Relaxed crystal structures

Tb2Fe17C (C2/m), relaxed in r2SCAN:
{"group": "C2/m", "cell": {"a": 9.643, "b": 8.644, "c": 6.442, "beta": 98.61}, "sites": [["Tb", "4i", 0.3384, 0, 0.155], ["Fe", "2a", 0, 0, 0], ["Fe", "4f", 0.25, 0.25, 0.5], ["Fe", "4h", 0, 0.2832, 0.5], ["Fe", "4i", 0.096, 0, 0.4026], ["Fe", "4i", 0.343, 0, 0.6504], ["Fe", "8j", 0.0961, 0.2469, 0.1547], ["Fe", "8j", 0.146, 0.1454, 0.793], ["C", "2d", 0, 0.5, 0.5]]}

TbFe6Ge4 (R-3m), relaxed in r2SCAN:
{"group": "R-3m", "cell": {"a": 5.152, "c": 20.357}, "sites": [["Tb", "3a", 0, 0, 0], ["Fe", "18h", 0.4948, 0.5052, 0.1032], ["Ge", "6c", 0, 0, 0.1337], ["Ge", "6c", 0, 0, 0.3331]]}

Tb2Fe12As7 (P-6), relaxed in r2SCAN:
{"group": "P-6", "cell": {"a": 9.837, "c": 3.73}, "sites": [["Tb", "1c", "1/3", "2/3", 0], ["Tb", "1f", "2/3", "1/3", 0.5], ["Fe", "3j", 0.4373, 0.0397, 0], ["Fe", "3j", 0.1609, 0.2791, 0], ["Fe", "3k", 0.3842, 0.4206, 0.5], ["Fe", "3k", 0.2143, 0.0737, 0.5], ["As", "3j", 0.411, 0.2722, 0], ["As", "3k", 0.1339, 0.4269, 0.5], ["As", "1a", 0, 0, 0]]}

TbFe6Sn4 (R-3m), relaxed in r2SCAN:
{"group": "R-3m", "cell": {"a": 5.438, "c": 21.81}, "sites": [["Tb", "3a", 0, 0, 0], ["Fe", "18h", 0.4874, 0.5126, 0.1045], ["Sn", "6c", 0, 0, 0.1332], ["Sn", "6c", 0, 0, 0.3311]]}

Tb2Fe3Al (P63/mmc), relaxed in r2SCAN:
{"group": "P6_3/mmc", "cell": {"a": 5.284, "c": 8.658}, "sites": [["Tb", "4f", "1/3", "2/3", 0.0639], ["Al", "2a", 0, 0, 0], ["Fe", "6h", 0.8314, 0.6628, 0.25]]}

TbTa4Fe10Al5 (I4/mmm), relaxed in r2SCAN:
{"group": "I4/mmm", "cell": {"a": 4.26, "c": 30.614}, "sites": [["Tb", "2a", 0, 0, 0], ["Ta", "4e", 0, 0, 0.2021], ["Ta", "4e", 0, 0, 0.3958], ["Fe", "4d", 0, 0.5, 0.25], ["Fe", "8g", 0, 0.5, 0.0568], ["Fe", "8g", 0, 0.5, 0.1531], ["Al", "2b", 0, 0, 0.5], ["Al", "4e", 0, 0, 0.1061], ["Al", "4e", 0, 0, 0.2986]]}

Tb5Fe12As7 (P4/mmm), relaxed in r2SCAN:
{"group": "P4/mmm", "cell": {"a": 4.089, "c": 25.57}, "sites": [["Tb", "1a", 0, 0, 0], ["As", "1c", 0.5, 0.5, 0], ["As", "2g", 0, 0, 0.114], ["Tb", "2h", 0.5, 0.5, 0.1144], ["Tb", "2g", 0, 0, 0.2262], ["As", "2h", 0.5, 0.5, 0.2305], ["As", "2g", 0, 0, 0.3396], ["Fe", "2h", 0.5, 0.5, 0.3315], ["Fe", "4i", 0, 0.5, 0.3898], ["Fe", "2g", 0, 0, 0.4446], ["Fe", "2h", 0.5, 0.5, 0.4448], ["Fe", "2e", 0, 0.5, 0.5]]}

TbFe4As3 (C2/m), relaxed in r2SCAN:
{"group": "C2/m", "cell": {"a": 17.738, "b": 3.894, "c": 4.023, "beta": 101.6}, "sites": [["Tb", "2a", 0, 0, 0], ["Fe", "4i", 0.2455, 0, 0.7404], ["Fe", "4i", 0.3478, 0, 0.3836], ["As", "2d", 0, 0.5, 0.5], ["As", "4i", 0.1646, 0, 0.1531]]}

Tb5Fe12Sb7 (P4/mmm), relaxed in r2SCAN:
{"group": "P4/mmm", "cell": {"a": 4.273, "c": 26.918}, "sites": [["Tb", "1a", 0, 0, 0], ["Sb", "1c", 0.5, 0.5, 0], ["Sb", "2g", 0, 0, 0.115], ["Tb", "2h", 0.5, 0.5, 0.1172], ["Tb", "2g", 0, 0, 0.2279], ["Sb", "2h", 0.5, 0.5, 0.2382], ["Sb", "2g", 0, 0, 0.3431], ["Fe", "2h", 0.5, 0.5, 0.348], ["Fe", "4i", 0, 0.5, 0.4004], ["Fe", "2g", 0, 0, 0.4495], ["Fe", "2h", 0.5, 0.5, 0.45], ["Fe", "2e", 0, 0.5, 0.5]]}
